Relaxed point defects in InAl3N4 (P-43m)

Each is one defect in a periodic cell, named by the atoms that it adds and removes. Nearby atoms may have rearranged, and its site needn't be the most stable one. Unless it was free, the lattice is the bulk crystal's, which may come from another functional.

Al in place of one N atom (Al28In9N35, charge -2), loosely relaxed in r2SCAN:
72
Lattice="0 -4.5233 -9.0466 -9.0466 0 4.5233 -4.5233 9.0466 0" pbc="T T T"
N -1.463 -1.171 -7.901
N -3.363 1.221 -7.853
N -5.804 3.236 -7.825
Al -4.496 -2.257 -6.845
Al -2.342 0.023 -6.797
Al -4.59 2.229 -6.815
Al -6.869 4.446 -6.819
N -5.695 -3.3 -5.866
N -7.868 -1.181 -5.91
N -3.358 -1.205 -5.73
N -5.796 1.195 -5.746
N -3.342 3.13 -5.712
N -7.872 3.287 -5.69
N -5.984 5.678 -5.699
Al -6.962 -2.413 -4.781
In -4.462 4.613 -4.688
Al -11.325 2.199 -4.573
Al -2.344 -2.275 -4.509
In -4.598 -0.016 -4.521
Al -2.268 2.183 -4.525
Al -6.788 2.28 -4.529
In -9.151 4.548 -4.492
In -8.937 -4.365 -4.364
In -8.985 -0.155 -4.434
N -5.703 3.342 -3.374
N -1.229 -1.257 -3.344
N -7.786 1.207 -3.293
N -3.322 1.173 -3.324
N -10.23 3.141 -3.335
N -7.867 5.725 -3.278
N -5.66 -1.131 -3.104
Al -9.5 -2.542 -2.55
Al -7.082 -2.357 -2.353
Al -11.47 4.25 -2.423
Al -2.246 -0.014 -2.283
Al -9.027 2.202 -2.269
Al -4.486 2.312 -2.329
Al -6.774 4.502 -2.303
Al -4.541 6.776 -2.258
Al -6.658 0.196 -2.187
Al -8.934 6.819 -2.196
N -1.247 1.207 -1.325
N -3.298 3.312 -1.288
N -3.235 -1.191 -1.193
N -10.252 1.155 -1.23
N -5.646 1.377 -1.179
N -7.835 3.292 -1.242
N -5.76 5.718 -1.247
N -10.206 5.894 -1.126
N -7.42 -1.013 -0.997
Al -2.303 2.207 -0.104
In -4.508 4.504 -0.057
In -9.016 -0.084 -0.047
In -4.558 -0.027 -0.015
Al -6.778 2.294 0.018
In -9.066 4.512 -0.036
Al -6.772 6.777 -0.008
Al -11.2 6.827 0.209
N -7.833 1.203 1.181
N -3.319 1.195 1.162
N -10.29 3.286 1.151
N -5.727 3.338 1.201
N -12.345 5.735 1.229
N -7.848 5.74 1.179
N -10.178 7.845 1.362
Al -9.081 2.232 2.198
Al -11.284 4.5 2.242
Al -6.803 4.546 2.203
Al -6.808 -0.013 2.273
Al -9.017 6.733 2.328
N -10.229 5.652 3.322
N -12.378 7.795 3.286

Al in place of one N atom (Al28In9N35, charge -4), loosely relaxed in r2SCAN:
72
Lattice="0 -4.5233 -9.0466 -9.0466 0 4.5233 -4.5233 9.0466 0" pbc="T T T"
N -1.662 -1.094 -8.01
N -3.35 1.284 -7.817
N -5.783 3.281 -7.833
Al -4.49 -2.264 -6.847
Al -0.816 -2.232 -6.765
Al -2.306 0.084 -6.75
Al -4.554 2.308 -6.803
Al -6.91 4.417 -6.84
N -7.814 -1.21 -5.901
N -5.683 -3.317 -5.846
N -5.756 1.231 -5.76
N -3.36 -1.192 -5.741
N -7.874 3.241 -5.699
N -3.315 3.221 -5.69
N -6.186 5.577 -5.625
Al -6.758 -2.262 -4.691
In -4.462 4.73 -4.733
Al -2.325 -2.215 -4.453
In -4.507 0.063 -4.546
Al -11.295 2.253 -4.521
Al -6.765 2.293 -4.535
In -9.063 4.549 -4.522
In -8.954 -0.266 -4.353
In -8.897 -4.194 -4.212
N -5.685 3.381 -3.406
N -5.662 -1.206 -3.338
N -7.768 1.221 -3.305
N -3.271 1.219 -3.309
N -10.195 3.241 -3.312
N -1.232 -1.244 -3.216
N -7.863 5.733 -3.246
Al -7.48 -2.311 -2.351
Al -4.479 2.358 -2.366
Al -6.585 0.167 -2.285
Al -8.996 2.24 -2.262
Al -6.736 4.526 -2.297
Al -2.225 -0.004 -2.238
Al -11.26 4.396 -2.222
Al -9.014 6.778 -2.219
Al -4.511 6.83 -2.193
N -1.225 1.222 -1.274
N -5.609 1.385 -1.254
N -3.326 3.34 -1.313
N -3.309 -1.203 -1.194
N -10.238 1.297 -1.223
N -7.763 3.287 -1.249
N -5.736 5.726 -1.209
N -10.157 5.685 -1.134
N -7.064 -1.016 -1.001
In -9.083 -0.358 -0.329
Al -2.355 2.207 -0.136
In -4.657 -0.061 -0.03
Al -11.271 2.247 0.015
Al -6.768 2.228 -0.012
In -8.948 4.446 0.036
In -4.466 4.53 -0.011
Al -6.764 6.802 -0.007
Al -11.121 6.744 0.188
N -7.848 1.108 1.104
N -3.363 1.165 1.133
N -10.245 3.294 1.216
N -5.717 3.315 1.182
N -7.8 5.745 1.217
N -12.329 5.759 1.262
N -10.16 7.785 1.408
Al -9.026 2.168 2.191
Al -6.76 4.537 2.218
Al -6.826 -0.033 2.272
Al -11.26 4.517 2.281
Al -9.016 6.684 2.371
N -10.207 5.635 3.396
N -12.356 7.837 3.366

Al in place of one N atom (Al28In9N35, charge +3, atomic moments summing to 0.4 μB), loosely relaxed in r2SCAN:
72
Lattice="0 -4.5233 -9.0466 -9.0466 0 4.5233 -4.5233 9.0466 0" pbc="T T T"
N -3.342 1.25 -7.847
N -5.694 3.364 -7.832
Al -4.458 -2.253 -6.858
Al -2.332 0.075 -6.798
Al -4.569 2.241 -6.796
Al -6.825 4.49 -6.804
N -5.675 -3.328 -5.851
N -7.878 -1.11 -5.928
N -5.774 1.197 -5.751
N -7.86 3.286 -5.759
N -3.302 -1.211 -5.731
N -5.856 5.697 -5.678
N -3.37 3.131 -5.618
Al -6.69 -2.091 -4.979
In -9.068 -0.011 -4.572
Al -11.318 2.234 -4.557
Al -2.317 -2.266 -4.46
In -4.512 0.035 -4.539
Al -6.805 2.262 -4.548
In -9.061 4.506 -4.533
In -4.549 4.501 -4.512
Al -2.27 2.172 -4.44
In -8.845 -4.344 -4.338
N -10.388 -1.143 -3.363
N -5.813 -1.327 -3.329
N -1.212 -1.234 -3.299
N -7.838 1.183 -3.346
N -10.209 3.194 -3.329
N -5.763 3.273 -3.309
N -7.843 5.699 -3.296
N -3.311 1.147 -3.236
Al -7.039 -2.563 -2.559
Al -6.794 0.089 -2.3
Al -8.996 2.205 -2.261
Al -4.541 2.245 -2.265
Al -6.77 4.501 -2.255
Al -8.923 6.76 -2.253
Al -2.218 -0.016 -2.207
Al -4.531 6.806 -2.214
Al -9.512 -2.096 -2.113
Al -11.232 4.064 -2.096
N -7.872 -1.357 -1.352
N -3.324 3.283 -1.252
N -10.356 5.705 -1.307
N -3.298 -1.216 -1.216
N -10.255 1.197 -1.215
N -5.764 1.191 -1.224
N -1.146 1.214 -1.18
N -7.832 3.291 -1.221
N -5.746 5.746 -1.224
Al -2.286 2.244 -0.058
In -9.064 -0.002 0.028
In -4.529 -0.011 -0.005
Al -6.776 2.26 0
In -9.015 4.497 0.02
In -4.512 4.522 -0.035
Al -6.739 6.829 -0.018
Al -11.338 6.733 0.108
N -7.836 5.807 1.148
N -7.823 1.197 1.192
N -3.285 1.204 1.176
N -10.289 3.297 1.189
N -5.727 3.31 1.201
N -12.393 5.728 1.238
N -10.29 7.81 1.186
Al -6.789 -0.019 2.236
Al -9.069 2.254 2.218
Al -6.779 4.597 2.155
Al -9.064 6.776 2.244
Al -11.329 4.499 2.255
N -10.288 5.727 3.266
N -12.346 7.89 3.353

Al in place of one N atom (Al28In9N35, charge +1, atomic moments summing to 0.4 μB), loosely relaxed in r2SCAN:
72
Lattice="0 -4.5233 -9.0466 -9.0466 0 4.5233 -4.5233 9.0466 0" pbc="T T T"
N -3.347 1.259 -7.842
N -5.7 3.376 -7.829
Al -4.455 -2.239 -6.857
Al -2.337 0.078 -6.781
Al -4.574 2.257 -6.796
Al -6.829 4.499 -6.798
N -7.866 -1.097 -5.96
N -5.653 -3.319 -5.893
N -5.78 1.207 -5.755
N -3.325 -1.19 -5.717
N -7.871 3.294 -5.747
N -5.902 5.718 -5.658
N -3.363 3.097 -5.6
Al -6.769 -2.175 -4.956
In -9.05 -0.053 -4.553
Al -11.308 2.23 -4.557
In -4.542 4.518 -4.558
Al -2.33 -2.251 -4.455
In -4.553 0.026 -4.515
Al -6.811 2.264 -4.544
In -9.1 4.522 -4.519
Al -2.263 2.161 -4.436
In -8.727 -4.257 -4.243
N -5.801 -1.315 -3.301
N -1.214 -1.228 -3.289
N -10.434 -1.119 -3.35
N -7.819 1.169 -3.336
N -10.18 3.144 -3.323
N -5.758 3.288 -3.317
N -7.858 5.71 -3.283
N -3.309 1.143 -3.228
Al -7.121 -2.641 -2.628
Al -6.786 0.05 -2.285
Al -8.987 2.189 -2.255
Al -4.54 2.248 -2.272
Al -6.773 4.512 -2.26
Al -9.473 -2.178 -2.202
Al -2.208 -0.007 -2.192
Al -11.306 4.069 -2.181
Al -8.958 6.769 -2.241
Al -4.519 6.818 -2.211
N -7.845 -1.332 -1.317
N -3.323 3.289 -1.26
N -10.343 5.722 -1.29
N -3.294 -1.21 -1.212
N -10.246 1.188 -1.2
N -5.759 1.199 -1.221
N -1.14 1.216 -1.175
N -7.825 3.291 -1.22
N -5.743 5.754 -1.227
Al -2.276 2.249 -0.061
In -9.043 -0.039 0.01
In -4.528 -0.008 0.002
Al -6.775 2.263 0.002
In -9.037 4.51 -0.002
In -4.501 4.534 -0.041
Al -6.731 6.848 -0.012
Al -11.331 6.736 0.077
N -7.83 5.813 1.139
N -7.823 1.194 1.187
N -3.283 1.215 1.171
N -10.283 3.292 1.19
N -5.718 3.323 1.186
N -12.39 5.73 1.231
N -10.284 7.804 1.189
Al -6.777 4.602 2.148
Al -6.785 -0.02 2.237
Al -9.062 2.248 2.221
Al -11.322 4.5 2.244
Al -9.059 6.772 2.248
N -10.274 5.709 3.27
N -12.336 7.884 3.351

Al in place of one N atom (Al28In9N35, charge -1, atomic moments summing to 0.5 μB), loosely relaxed in r2SCAN:
72
Lattice="0 -4.5233 -9.0466 -9.0466 0 4.5233 -4.5233 9.0466 0" pbc="T T T"
N -1.551 -1.129 -7.939
N -3.359 1.261 -7.846
N -5.757 3.29 -7.848
Al -0.675 -2.456 -6.986
Al -4.475 -2.255 -6.845
Al -2.358 0.066 -6.788
Al -4.573 2.261 -6.808
Al -6.886 4.422 -6.833
N -7.848 -1.144 -5.913
N -5.672 -3.297 -5.834
N -5.777 1.207 -5.757
N -3.345 -1.192 -5.72
N -3.335 3.126 -5.654
N -7.868 3.25 -5.718
N -6.073 5.638 -5.657
Al -6.815 -2.233 -4.79
In -4.491 4.622 -4.671
Al -11.307 2.227 -4.551
Al -2.363 -2.265 -4.466
In -4.571 0.013 -4.523
Al -2.246 2.169 -4.485
Al -6.784 2.272 -4.538
In -9.09 4.51 -4.526
In -9.017 -0.155 -4.44
In -8.801 -4.285 -4.283
N -5.713 3.338 -3.376
N -5.802 -1.277 -3.295
N -1.209 -1.254 -3.332
N -7.793 1.196 -3.312
N -3.306 1.155 -3.284
N -10.209 3.184 -3.308
N -7.883 5.707 -3.269
Al -7.354 -2.381 -2.365
Al -2.225 -0.03 -2.254
Al -9.004 2.203 -2.264
Al -4.495 2.313 -2.335
Al -6.763 4.508 -2.292
Al -9.02 6.759 -2.252
Al -6.673 0.159 -2.241
Al -11.347 4.233 -2.237
Al -4.51 6.803 -2.234
N -1.192 1.196 -1.269
N -3.313 3.312 -1.303
N -10.335 5.727 -1.253
N -3.313 -1.226 -1.236
N -10.233 1.16 -1.22
N -5.65 1.336 -1.228
N -7.813 3.287 -1.237
N -5.741 5.736 -1.248
N -7.356 -1.026 -1.011
In -8.98 -0.095 -0.052
Al -2.328 2.208 -0.129
In -4.488 4.524 -0.05
In -4.576 -0.031 -0.022
Al -6.754 2.276 0.001
In -9.037 4.498 -0.027
Al -6.761 6.802 -0.034
Al -11.207 6.787 0.182
N -7.805 1.199 1.185
N -3.322 1.184 1.15
N -10.267 3.282 1.175
N -5.707 3.331 1.192
N -12.344 5.738 1.235
N -7.834 5.764 1.154
N -10.178 7.812 1.334
Al -9.045 2.23 2.213
Al -11.284 4.5 2.249
Al -6.779 4.566 2.178
Al -6.779 -0.01 2.273
Al -9.024 6.715 2.316
N -10.236 5.662 3.328
N -12.346 7.842 3.323

Al in place of one N atom (Al28In9N35, charge -3, atomic moments summing to 0.5 μB), loosely relaxed in r2SCAN:
72
Lattice="0 -4.5233 -9.0466 -9.0466 0 4.5233 -4.5233 9.0466 0" pbc="T T T"
N -1.642 -1.086 -7.997
N -3.358 1.287 -7.826
N -5.782 3.268 -7.824
Al -0.813 -2.324 -6.854
Al -4.482 -2.259 -6.842
Al -2.332 0.089 -6.772
Al -4.559 2.295 -6.797
Al -6.899 4.417 -6.831
N -7.818 -1.194 -5.899
N -5.681 -3.298 -5.827
N -5.758 1.223 -5.754
N -3.339 -1.191 -5.736
N -7.876 3.243 -5.696
N -3.307 3.194 -5.678
N -6.167 5.587 -5.613
Al -6.75 -2.222 -4.698
In -4.465 4.699 -4.707
In -4.508 0.057 -4.544
Al -11.302 2.262 -4.521
Al -6.767 2.287 -4.533
In -9.071 4.54 -4.515
Al -2.348 -2.24 -4.445
In -8.976 -0.224 -4.385
In -8.926 -4.188 -4.192
N -5.688 3.369 -3.395
N -5.672 -1.204 -3.323
N -1.214 -1.247 -3.27
N -7.77 1.208 -3.304
N -3.273 1.204 -3.304
N -10.197 3.228 -3.295
N -7.873 5.726 -3.24
Al -7.49 -2.349 -2.365
Al -4.478 2.344 -2.356
Al -2.215 -0.009 -2.252
Al -6.595 0.158 -2.274
Al -8.99 2.225 -2.261
Al -6.739 4.522 -2.293
Al -11.264 4.361 -2.202
Al -9.014 6.78 -2.22
Al -4.504 6.837 -2.195
N -1.212 1.22 -1.29
N -3.318 3.334 -1.312
N -3.295 -1.205 -1.207
N -10.227 1.235 -1.224
N -5.614 1.369 -1.246
N -7.77 3.286 -1.244
N -10.19 5.701 -1.151
N -5.733 5.735 -1.221
N -7.144 -1.032 -1.018
In -9.018 -0.275 -0.241
Al -2.337 2.208 -0.135
In -4.619 -0.049 -0.025
Al -11.267 2.22 0.023
Al -6.753 2.244 -0.009
In -8.961 4.464 0.022
In -4.468 4.531 -0.024
Al -6.76 6.8 -0.008
Al -11.134 6.76 0.185
N -7.828 1.134 1.121
N -3.347 1.175 1.144
N -10.245 3.293 1.201
N -5.708 3.323 1.188
N -7.81 5.751 1.207
N -12.328 5.767 1.259
N -10.166 7.805 1.39
Al -9.025 2.188 2.191
Al -6.763 4.547 2.21
Al -6.809 -0.014 2.282
Al -11.263 4.517 2.271
Al -9.022 6.699 2.358
N -10.221 5.654 3.381
N -12.361 7.874 3.378

In in place of one N atom (Al27In10N35, charge +2, atomic moments summing to 1.1 μB), loosely relaxed in r2SCAN:
72
Lattice="0 -4.5233 -9.0466 -9.0466 0 4.5233 -4.5233 9.0466 0" pbc="T T T"
N -3.348 1.285 -7.85
N -5.737 3.338 -7.826
Al -4.406 -2.235 -6.881
Al -2.341 0.124 -6.78
Al -4.558 2.266 -6.789
Al -6.828 4.509 -6.785
N -5.601 -3.33 -5.912
N -7.837 -1.102 -5.91
N -5.76 1.226 -5.756
N -7.856 3.289 -5.75
N -3.299 -1.178 -5.721
N -3.346 3.142 -5.614
N -5.918 5.723 -5.628
Al -6.544 -2.042 -5.024
Al -11.29 2.229 -4.557
In -9.043 -0.025 -4.544
In -4.516 0.064 -4.521
Al -6.8 2.263 -4.537
In -13.543 4.524 -4.522
In -9.071 4.511 -4.522
In -4.55 4.521 -4.54
Al -2.357 -2.25 -4.419
Al -2.264 2.184 -4.41
N -5.77 -1.27 -3.348
N -1.23 -1.22 -3.276
N -10.428 -1.086 -3.337
N -7.793 1.159 -3.333
N -10.145 3.13 -3.328
N -5.761 3.293 -3.312
N -7.88 5.708 -3.262
N -3.318 1.177 -3.226
In -7.474 -2.953 -2.947
Al -6.787 0.011 -2.268
Al -4.553 2.263 -2.253
Al -6.782 4.51 -2.256
Al -4.521 6.781 -2.257
Al -2.262 -0.012 -2.218
Al -8.942 2.166 -2.25
Al -9.031 6.758 -2.247
Al -9.55 -2.025 -2.035
Al -11.09 4.01 -2.034
N -7.887 -1.249 -1.235
N -3.324 -1.224 -1.222
N -10.253 1.23 -1.187
N -5.755 1.199 -1.216
N -1.18 1.235 -1.212
N -7.811 3.285 -1.206
N -3.321 3.304 -1.25
N -10.321 5.673 -1.244
N -5.747 5.755 -1.232
In -4.528 -0.006 0.002
Al -6.756 2.26 0.013
Al -2.275 2.28 -0.048
In -9.005 4.498 0.035
In -4.506 4.546 -0.035
Al -11.34 6.749 0.04
Al -6.777 6.811 -0.028
In -9.056 0.024 0.067
N -7.805 1.222 1.226
N -3.253 1.211 1.159
N -10.27 3.296 1.217
N -5.704 3.33 1.208
N -12.38 5.724 1.214
N -7.83 5.802 1.162
N -10.277 7.799 1.185
Al -6.758 -0.018 2.223
Al -9.038 2.27 2.238
Al -11.319 4.514 2.248
Al -6.762 4.619 2.16
Al -9.06 6.779 2.248
N -10.265 5.715 3.273
N -12.321 7.844 3.303

In in place of one N atom (Al27In10N35, charge +4), loosely relaxed in r2SCAN:
72
Lattice="0 -4.5233 -9.0466 -9.0466 0 4.5233 -4.5233 9.0466 0" pbc="T T T"
N -3.348 1.275 -7.858
N -5.721 3.343 -7.837
Al -4.402 -2.261 -6.887
Al -2.34 0.124 -6.81
Al -4.56 2.262 -6.805
Al -6.818 4.493 -6.801
N -5.626 -3.346 -5.871
N -7.861 -1.124 -5.878
N -5.758 1.212 -5.757
N -7.845 3.279 -5.765
N -3.269 -1.205 -5.735
N -5.872 5.696 -5.651
N -3.361 3.179 -5.637
Al -6.469 -1.959 -5.105
In -9.064 0.01 -4.563
In -4.477 0.068 -4.553
Al -11.312 2.239 -4.565
In -8.997 -4.48 -4.486
Al -6.795 2.262 -4.545
In -9.037 4.494 -4.54
In -4.557 4.508 -4.497
Al -2.341 -2.276 -4.417
Al -2.285 2.187 -4.405
N -5.807 -1.309 -3.378
N -10.386 -1.114 -3.355
N -1.224 -1.228 -3.291
N -7.806 1.167 -3.346
N -10.174 3.178 -3.343
N -5.769 3.277 -3.304
N -7.87 5.695 -3.273
N -3.327 1.168 -3.228
In -7.335 -2.814 -2.815
Al -6.791 0.051 -2.282
Al -8.942 2.178 -2.27
Al -8.989 6.751 -2.256
Al -2.255 -0.018 -2.218
Al -4.558 2.259 -2.245
Al -6.776 4.504 -2.25
Al -4.525 6.786 -2.24
Al -9.625 -1.962 -1.967
Al -11.014 3.945 -1.952
N -7.912 -1.3 -1.297
N -10.358 5.659 -1.285
N -3.327 -1.229 -1.229
N -10.264 1.246 -1.208
N -5.766 1.19 -1.216
N -1.176 1.224 -1.205
N -7.824 3.286 -1.211
N -3.328 3.296 -1.241
N -5.75 5.749 -1.228
Al -2.28 2.264 -0.054
In -4.529 -0.011 -0.004
Al -6.765 2.255 0.014
In -4.522 4.532 -0.027
Al -6.768 6.812 -0.031
In -9.079 0.048 0.07
In -8.99 4.483 0.058
Al -11.349 6.746 0.078
N -7.813 1.216 1.218
N -3.256 1.196 1.16
N -10.285 3.298 1.212
N -5.72 3.314 1.24
N -12.387 5.728 1.226
N -7.841 5.806 1.159
N -10.288 7.806 1.179
Al -6.774 -0.022 2.228
Al -9.054 2.259 2.239
Al -6.78 4.626 2.159
Al -9.07 6.787 2.245
Al -11.333 4.513 2.261
N -10.282 5.732 3.267
N -12.336 7.868 3.32

In in place of one N atom (Al27In10N35, charge -2), loosely relaxed in r2SCAN:
72
Lattice="0 -4.5233 -9.0466 -9.0466 0 4.5233 -4.5233 9.0466 0" pbc="T T T"
N -3.353 1.293 -7.849
N -5.86 3.248 -7.826
Al -4.413 -2.211 -6.877
Al -2.336 0.131 -6.762
Al -4.538 2.33 -6.812
Al -6.828 4.531 -6.787
N -5.587 -3.282 -5.934
N -7.774 -1.085 -5.9
N -5.75 1.282 -5.77
N -3.322 -1.146 -5.727
N -7.879 3.323 -5.716
N -3.289 3.123 -5.617
N -5.956 5.771 -5.628
Al -6.563 -2.08 -4.824
In -4.515 4.55 -4.662
In -8.995 -0.092 -4.491
In -4.517 0.124 -4.539
Al -11.289 2.243 -4.542
Al -6.803 2.285 -4.535
In -9.164 4.546 -4.484
Al -2.392 -2.24 -4.441
Al -2.236 2.202 -4.411
In -7.791 -3.272 -3.261
N -1.265 -1.23 -3.281
N -10.452 -1.067 -3.298
N -5.644 -1.142 -3.323
N -7.763 1.165 -3.315
N -10.13 3.089 -3.285
N -5.734 3.326 -3.339
N -7.896 5.714 -3.257
N -3.317 1.22 -3.25
Al -6.765 -0.033 -2.254
Al -4.537 2.284 -2.266
Al -6.796 4.504 -2.283
Al -4.535 6.729 -2.315
Al -2.315 -0.011 -2.248
Al -8.941 2.151 -2.233
Al -9.095 6.753 -2.243
Al -9.372 -2.058 -2.073
Al -11.105 4.194 -2.076
N -1.281 1.234 -1.311
N -3.334 -1.228 -1.224
N -10.24 1.219 -1.159
N -5.729 1.23 -1.206
N -7.787 3.267 -1.203
N -3.305 3.317 -1.245
N -5.768 5.734 -1.248
N -7.851 -1.138 -1.113
N -10.191 5.681 -1.11
In -4.656 8.878 -0.166
In -4.531 -0.012 0.011
Al -6.74 2.264 0.026
Al -2.238 2.274 -0.031
In -4.49 4.565 -0.047
Al -11.319 6.748 0.001
Al -6.83 6.778 -0.031
In -9.048 0.035 0.119
In -8.975 4.468 0.072
N -3.26 1.226 1.152
N -5.688 3.359 1.19
N -12.371 5.685 1.181
N -7.827 5.778 1.202
N -10.262 7.805 1.222
N -7.788 1.25 1.26
N -10.237 3.28 1.254
Al -11.295 4.515 2.247
Al -6.741 4.626 2.184
Al -6.762 -0.004 2.264
Al -9.001 2.263 2.306
Al -9.049 6.775 2.276
N -12.327 7.716 3.189
N -10.237 5.692 3.307

In in place of one N atom (Al27In10N35, charge -4), loosely relaxed in r2SCAN:
72
Lattice="0 -4.5233 -9.0466 -9.0466 0 4.5233 -4.5233 9.0466 0" pbc="T T T"
N -1.74 -0.998 -8.047
N -3.365 1.353 -7.84
N -5.798 3.291 -7.839
Al -4.471 -2.261 -6.851
Al -2.317 0.211 -6.766
Al -4.546 2.345 -6.791
Al -6.928 4.403 -6.823
Al -1.214 -2.069 -6.612
N -7.781 -1.176 -5.889
N -5.656 -3.311 -5.834
N -3.29 -1.197 -5.769
N -5.726 1.244 -5.766
N -7.867 3.21 -5.694
N -3.299 3.205 -5.649
N -6.287 5.552 -5.544
Al -6.637 -2.151 -4.691
In -4.481 4.734 -4.743
In -4.431 0.103 -4.576
Al -11.269 2.267 -4.537
Al -6.754 2.273 -4.523
In -9.021 4.549 -4.524
In -8.961 -4.406 -4.42
In -8.969 -0.251 -4.363
Al -2.361 -2.227 -4.339
N -5.554 -1.158 -3.373
N -5.685 3.382 -3.412
N -7.756 1.188 -3.31
N -3.239 1.231 -3.293
N -10.161 3.239 -3.317
N -1.224 -1.232 -3.187
N -7.885 5.718 -3.182
In -7.958 -2.669 -2.67
Al -4.484 2.355 -2.375
Al -6.589 0.071 -2.291
Al -8.953 2.23 -2.263
Al -6.728 4.51 -2.279
Al -2.235 0 -2.224
Al -9.056 6.782 -2.192
Al -4.501 6.798 -2.222
Al -11.154 4.348 -2.12
N -1.222 1.231 -1.267
N -5.598 1.37 -1.278
N -3.329 3.349 -1.338
N -3.311 -1.199 -1.184
N -10.212 1.336 -1.209
N -7.733 3.267 -1.241
N -5.722 5.721 -1.204
N -10.109 5.649 -1.089
N -7.106 -0.937 -0.914
In -9.077 -0.346 -0.32
Al -2.36 2.238 -0.155
In -4.665 -0.055 -0.026
Al -6.746 2.201 -0.018
In -4.44 4.532 -0.007
Al -6.774 6.795 -0.015
Al -11.24 2.257 0.053
In -8.896 4.424 0.063
Al -11.135 6.744 0.123
N -7.839 1.134 1.134
N -3.327 1.179 1.135
N -10.216 3.301 1.246
N -5.691 3.311 1.182
N -12.33 5.75 1.237
N -7.771 5.746 1.224
N -10.147 7.769 1.406
Al -6.799 -0.027 2.245
Al -8.989 2.189 2.214
Al -6.727 4.55 2.213
Al -11.258 4.531 2.265
Al -9.009 6.672 2.361
N -12.333 7.808 3.311
N -10.203 5.636 3.389

In in place of one N atom (Al27In10N35, charge +3, atomic moments summing to 0.5 μB), loosely relaxed in r2SCAN:
72
Lattice="0 -4.5233 -9.0466 -9.0466 0 4.5233 -4.5233 9.0466 0" pbc="T T T"
N -3.349 1.279 -7.86
N -5.724 3.34 -7.828
Al -4.416 -2.248 -6.875
Al -2.342 0.13 -6.806
Al -4.56 2.257 -6.792
Al -6.824 4.496 -6.795
N -5.633 -3.32 -5.866
N -7.853 -1.09 -5.932
N -5.757 1.21 -5.756
N -7.854 3.285 -5.755
N -3.258 -1.198 -5.736
N -3.356 3.122 -5.602
N -5.884 5.698 -5.641
Al -6.57 -2 -5.03
In -9.048 -0.006 -4.569
Al -11.301 2.241 -4.559
In -8.993 -4.493 -4.49
In -4.488 0.053 -4.54
Al -6.796 2.259 -4.543
In -9.056 4.504 -4.527
In -4.544 4.5 -4.516
Al -2.349 -2.274 -4.407
Al -2.266 2.171 -4.406
N -5.763 -1.283 -3.357
N -10.396 -1.108 -3.36
N -1.217 -1.231 -3.289
N -7.81 1.168 -3.341
N -10.184 3.18 -3.32
N -5.762 3.279 -3.307
N -7.871 5.697 -3.264
N -3.313 1.161 -3.224
In -7.443 -2.851 -2.85
Al -6.782 0.032 -2.294
Al -8.955 2.186 -2.26
Al -4.549 2.251 -2.255
Al -6.774 4.502 -2.251
Al -2.249 -0.018 -2.216
Al -9.002 6.76 -2.247
Al -4.515 6.781 -2.246
Al -11.114 4.011 -1.992
Al -9.655 -1.939 -1.945
N -7.917 -1.305 -1.299
N -3.319 3.294 -1.251
N -10.32 5.676 -1.263
N -3.311 -1.225 -1.224
N -10.25 1.219 -1.204
N -5.761 1.186 -1.221
N -1.169 1.226 -1.207
N -7.814 3.283 -1.21
N -5.742 5.751 -1.233
Al -2.278 2.263 -0.055
In -4.524 -0.012 -0.006
Al -6.755 2.258 0.005
In -8.996 4.494 0.036
In -4.509 4.534 -0.04
Al -6.764 6.813 -0.03
In -9.06 0.038 0.072
Al -11.333 6.737 0.055
N -7.803 1.216 1.216
N -3.26 1.203 1.165
N -10.274 3.295 1.207
N -5.705 3.321 1.212
N -12.379 5.725 1.217
N -7.832 5.812 1.154
N -10.286 7.808 1.179
Al -6.764 4.624 2.147
Al -6.762 -0.014 2.231
Al -9.046 2.269 2.232
Al -9.064 6.783 2.242
Al -11.321 4.51 2.251
N -10.277 5.729 3.27
N -12.326 7.863 3.315

In in place of one N atom (Al27In10N35, charge +1, atomic moments summing to 0.6 μB), relaxed in r2SCAN:
72
Lattice="0 -4.5233 -9.0466 -9.0466 0 4.5233 -4.5233 9.0466 0" pbc="T T T"
N -3.35 1.292 -7.849
N -5.748 3.333 -7.82
Al -4.417 -2.226 -6.87
Al -2.345 0.13 -6.774
Al -4.557 2.271 -6.781
Al -6.837 4.512 -6.781
N -7.834 -1.069 -5.96
N -5.613 -3.307 -5.902
N -5.763 1.232 -5.757
N -3.299 -1.169 -5.72
N -7.867 3.296 -5.74
N -3.345 3.09 -5.579
N -5.936 5.729 -5.623
Al -6.616 -2.044 -4.984
In -4.537 4.521 -4.571
In -9.028 -0.054 -4.54
In -4.518 0.069 -4.516
Al -11.28 2.231 -4.548
Al -6.803 2.264 -4.535
In -13.54 4.501 -4.53
In -9.092 4.523 -4.509
Al -2.365 -2.245 -4.416
Al -2.249 2.169 -4.401
N -5.726 -1.243 -3.34
N -1.225 -1.222 -3.274
N -10.45 -1.077 -3.337
N -7.795 1.16 -3.33
N -10.154 3.135 -3.307
N -5.753 3.298 -3.317
N -7.877 5.71 -3.258
N -3.306 1.173 -3.215
In -7.555 -2.996 -2.99
Al -6.779 -0.006 -2.281
Al -4.547 2.26 -2.26
Al -6.779 4.51 -2.259
Al -4.513 6.774 -2.266
Al -2.257 -0.012 -2.215
Al -8.948 2.171 -2.245
Al -9.035 6.763 -2.243
Al -9.558 -2.022 -2.04
Al -11.167 4.043 -2.046
N -3.316 3.304 -1.255
N -7.881 -1.255 -1.238
N -3.31 -1.22 -1.218
N -10.241 1.215 -1.181
N -5.753 1.197 -1.219
N -1.178 1.233 -1.213
N -7.801 3.282 -1.206
N -10.283 5.679 -1.223
N -5.74 5.756 -1.234
In -4.527 -0.01 -0.003
Al -6.75 2.261 0.009
Al -2.275 2.277 -0.047
In -9.002 4.499 0.029
In -4.494 4.549 -0.041
Al -11.328 6.738 0.021
Al -6.776 6.813 -0.028
In -9.041 0.011 0.064
N -7.8 1.22 1.224
N -3.262 1.214 1.161
N -10.262 3.292 1.218
N -5.695 3.336 1.193
N -12.374 5.718 1.206
N -7.823 5.813 1.158
N -10.277 7.801 1.187
Al -6.753 4.629 2.146
Al -6.75 -0.01 2.228
Al -9.03 2.274 2.24
Al -11.31 4.512 2.244
Al -9.057 6.777 2.25
N -10.259 5.71 3.28
N -12.311 7.832 3.293
